Relaxed structures from a DFT study of SiBrCl3 adsorbed on Si-terminated HfSi(210) (axes b < c < a)

They can include metastable forms and reference structures, such as a clean host or a free molecule. Learned potentials proposed many of the starting structures, and made any amorphous part.

A slab (BrCl3Hf24Si25), relaxed in rev-vdW-DF2 with the first 20 atoms held:
53
Lattice="11.48 0 0 -4.7718 9.3161 0 0 0 25" pbc="T T F"
Si 0.788 1.233 6
Si 4.815 4.577 6
Si -1.598 5.891 6
Si 2.429 9.235 6
Hf 9.566 1.217 6.156
Hf 3.223 2.393 6.156
Hf 7.18 5.875 6.156
Hf 0.837 7.051 6.156
Hf 6.514 2.595 6.669
Hf 0.172 3.771 6.669
Hf 4.129 7.253 6.669
Hf -2.214 8.428 6.669
Si 4.923 0.411 6.825
Si 8.95 3.754 6.825
Si 2.537 5.069 6.825
Si 6.564 8.412 6.825
Si 2.329 3.303 8.543
Si 7.395 4.618 8.543
Si -0.057 7.961 8.543
Si 5.009 9.276 8.543
Hf 4.686 4.616 8.748
Hf 0.738 1.108 8.761
Hf -1.648 5.765 8.763
Hf 2.299 9.273 8.758
Hf 4.028 1.341 9.241
Hf 9.177 2.484 9.25
Hf 1.647 5.996 9.242
Hf 6.789 7.141 9.243
Si 0.077 3.757 9.35
Si -2.308 8.416 9.349
Si 6.451 2.532 9.359
Si 4.063 7.186 9.372
Hf 2.234 3.332 11.178
Hf 7.365 4.531 11.204
Hf -0.15 7.996 11.181
Hf 4.978 9.192 11.184
Si 4.942 3.324 11.332
Si -0.149 2.074 11.356
Si -2.535 6.736 11.356
Si 2.561 7.98 11.354
Hf 1.594 0.09 11.624
Hf 6.737 1.241 11.622
Hf -0.802 4.74 11.627
Hf 4.358 5.901 11.688
Si 1.578 5.851 12.044
Si 6.658 7.225 12.029
Si 3.992 1.197 12.062
Si 9.04 2.532 12.057
Br 4.022 5.586 14.526
Cl 7.324 4.356 14.721
Si 5.99 5.581 15.667
Cl 6.726 7.471 15.818
Cl 5.584 4.846 17.527

A slab (BrCl3Hf24Si25), relaxed in rev-vdW-DF2 with the first 20 atoms held:
53
Lattice="11.48 0 0 -4.7718 9.3161 0 0 0 25" pbc="T T F"
Si 0.788 1.233 6
Si 4.815 4.577 6
Si -1.598 5.891 6
Si 2.429 9.235 6
Hf 9.566 1.217 6.156
Hf 3.223 2.393 6.156
Hf 7.18 5.875 6.156
Hf 0.837 7.051 6.156
Hf 6.514 2.595 6.669
Hf 0.172 3.771 6.669
Hf 4.129 7.253 6.669
Hf -2.214 8.428 6.669
Si 4.923 0.411 6.825
Si 8.95 3.754 6.825
Si 2.537 5.069 6.825
Si 6.564 8.412 6.825
Si 2.329 3.303 8.543
Si 7.395 4.618 8.543
Si -0.057 7.961 8.543
Si 5.009 9.276 8.543
Hf 2.3 9.274 8.749
Hf 0.738 1.107 8.762
Hf 4.685 4.614 8.758
Hf -1.648 5.767 8.76
Hf 4.032 1.338 9.241
Hf 9.175 2.483 9.243
Hf 1.643 5.999 9.241
Hf 6.791 7.143 9.25
Si 0.077 3.758 9.348
Si -2.309 8.416 9.349
Si 6.449 2.528 9.373
Si 4.065 7.19 9.358
Hf 2.236 3.338 11.181
Hf 7.363 4.535 11.184
Hf -0.153 7.991 11.178
Hf 4.978 9.188 11.205
Si 2.555 7.982 11.332
Si -0.149 2.078 11.357
Si 4.946 3.321 11.358
Si -2.535 6.732 11.356
Hf 1.584 0.082 11.626
Hf -0.792 4.749 11.623
Hf 4.352 5.899 11.621
Hf 6.743 1.243 11.688
Si 3.966 1.192 12.041
Si 9.043 2.568 12.026
Si 1.606 5.855 12.063
Si 6.654 7.19 12.056
Cl 6.503 0.934 14.442
Cl 4.831 8.925 14.662
Si 8.265 0.851 15.579
Cl 9.027 2.724 15.783
Br 7.697 0.033 17.543

A slab (BrCl3Hf24Si25), relaxed in rev-vdW-DF2 with the first 20 atoms held:
53
Lattice="11.48 0 0 -4.7718 9.3161 0 0 0 25" pbc="T T F"
Si 0.788 1.233 6
Si 4.815 4.577 6
Si -1.598 5.891 6
Si 2.429 9.235 6
Hf 9.566 1.217 6.156
Hf 3.223 2.393 6.156
Hf 7.18 5.875 6.156
Hf 0.837 7.051 6.156
Hf 6.514 2.595 6.669
Hf 0.172 3.771 6.669
Hf 4.129 7.253 6.669
Hf -2.214 8.428 6.669
Si 4.923 0.411 6.825
Si 8.95 3.754 6.825
Si 2.537 5.069 6.825
Si 6.564 8.412 6.825
Si 2.329 3.303 8.543
Si 7.395 4.618 8.543
Si -0.057 7.961 8.543
Si 5.009 9.276 8.543
Hf 0.737 1.109 8.76
Hf 4.684 4.615 8.758
Hf -1.649 5.768 8.764
Hf 2.299 9.274 8.751
Hf 4.032 1.341 9.233
Hf 1.643 5.999 9.239
Hf 9.172 2.483 9.251
Si 0.075 3.759 9.348
Hf 6.792 7.145 9.254
Si 6.449 2.53 9.375
Si 4.064 7.189 9.355
Si -2.307 8.417 9.35
Hf 2.236 3.337 11.176
Hf 7.363 4.538 11.19
Hf -0.154 7.996 11.193
Hf 4.981 9.19 11.186
Si 2.555 7.983 11.339
Si -0.15 2.079 11.352
Si 4.947 3.327 11.357
Si -2.538 6.736 11.366
Hf 1.582 0.088 11.621
Hf -0.794 4.748 11.623
Hf 4.352 5.905 11.623
Hf 6.738 1.243 11.694
Si 3.964 1.206 12.022
Si 9.046 2.566 12.049
Si 1.61 5.846 12.05
Si 6.647 7.206 12.07
Br 7.058 1.082 14.567
Cl -0.175 7.882 14.823
Si 5.255 0.289 15.693
Cl 3.785 1.695 15.731
Cl 1.115 9.211 17.592

A slab (BrCl3Hf24Si25), relaxed in rev-vdW-DF2 with the first 20 atoms held:
53
Lattice="11.48 0 0 -4.7718 9.3161 0 0 0 25" pbc="T T F"
Si 0.788 1.233 6
Si 4.815 4.577 6
Si -1.598 5.891 6
Si 2.429 9.235 6
Hf 9.566 1.217 6.156
Hf 3.223 2.393 6.156
Hf 7.18 5.875 6.156
Hf 0.837 7.051 6.156
Hf 6.514 2.595 6.669
Hf 0.172 3.771 6.669
Hf 4.129 7.253 6.669
Hf -2.214 8.428 6.669
Si 4.923 0.411 6.825
Si 8.95 3.754 6.825
Si 2.537 5.069 6.825
Si 6.564 8.412 6.825
Si 2.329 3.303 8.543
Si 7.395 4.618 8.543
Si -0.057 7.961 8.543
Si 5.009 9.276 8.543
Hf 2.3 9.274 8.749
Hf 0.738 1.107 8.762
Hf 4.685 4.615 8.759
Hf -1.648 5.767 8.76
Hf 4.032 1.338 9.242
Hf 9.175 2.483 9.242
Hf 1.643 5.999 9.241
Si 0.078 3.758 9.348
Hf 6.791 7.143 9.25
Si -2.309 8.416 9.35
Si 6.449 2.529 9.372
Si 4.065 7.191 9.359
Hf 2.236 3.338 11.181
Hf 7.364 4.535 11.184
Hf -0.152 7.992 11.178
Hf 4.979 9.19 11.205
Si 2.556 7.984 11.335
Si -0.148 2.079 11.357
Si 4.947 3.321 11.357
Si -2.535 6.733 11.355
Hf 1.585 0.083 11.626
Hf -0.791 4.75 11.622
Hf 4.352 5.899 11.622
Hf 6.744 1.244 11.688
Si 3.967 1.193 12.044
Si 9.044 2.569 12.023
Si 1.607 5.856 12.063
Si 6.655 7.191 12.058
Cl 6.509 0.947 14.449
Cl 4.865 9.01 14.67
Si 8.273 0.91 15.583
Br 9.046 2.947 15.854
Cl 7.746 0.108 17.381

A slab (BrCl3Hf24Si25), relaxed in rev-vdW-DF2 with the first 20 atoms held:
53
Lattice="11.48 0 0 -4.7718 9.3161 0 0 0 25" pbc="T T F"
Si 0.788 1.233 6
Si 4.815 4.577 6
Si -1.598 5.891 6
Si 2.429 9.235 6
Hf 9.566 1.217 6.156
Hf 3.223 2.393 6.156
Hf 7.18 5.875 6.156
Hf 0.837 7.051 6.156
Hf 6.514 2.595 6.669
Hf 0.172 3.771 6.669
Hf 4.129 7.253 6.669
Hf -2.214 8.428 6.669
Si 4.923 0.411 6.825
Si 8.95 3.754 6.825
Si 2.537 5.069 6.825
Si 6.564 8.412 6.825
Si 2.329 3.303 8.543
Si 7.395 4.618 8.543
Si -0.057 7.961 8.543
Si 5.009 9.276 8.543
Hf 0.737 1.11 8.757
Hf 4.685 4.614 8.758
Hf -1.65 5.768 8.762
Hf 2.299 9.273 8.756
Hf 4.029 1.341 9.231
Hf 1.641 6 9.235
Hf 9.173 2.485 9.251
Si 0.076 3.76 9.347
Hf 6.791 7.145 9.255
Si 6.448 2.528 9.374
Si 4.063 7.19 9.356
Si -2.308 8.417 9.351
Hf 2.236 3.335 11.176
Hf 7.363 4.533 11.194
Hf -0.153 7.996 11.195
Hf 4.978 9.191 11.188
Si -0.151 2.079 11.345
Si 4.945 3.324 11.358
Si -2.539 6.735 11.363
Si 2.556 7.986 11.359
Hf 1.581 0.089 11.621
Hf -0.796 4.746 11.622
Hf 4.353 5.906 11.621
Hf 6.742 1.243 11.686
Si 3.96 1.206 12.023
Si 9.05 2.559 12.048
Si 1.607 5.844 12.039
Si 6.647 7.205 12.072
Br 6.78 1.366 14.616
Cl -0.286 7.993 14.813
Cl 2.958 7.422 15.396
Si 1.429 8.743 15.617
Cl 1.14 9.157 17.592
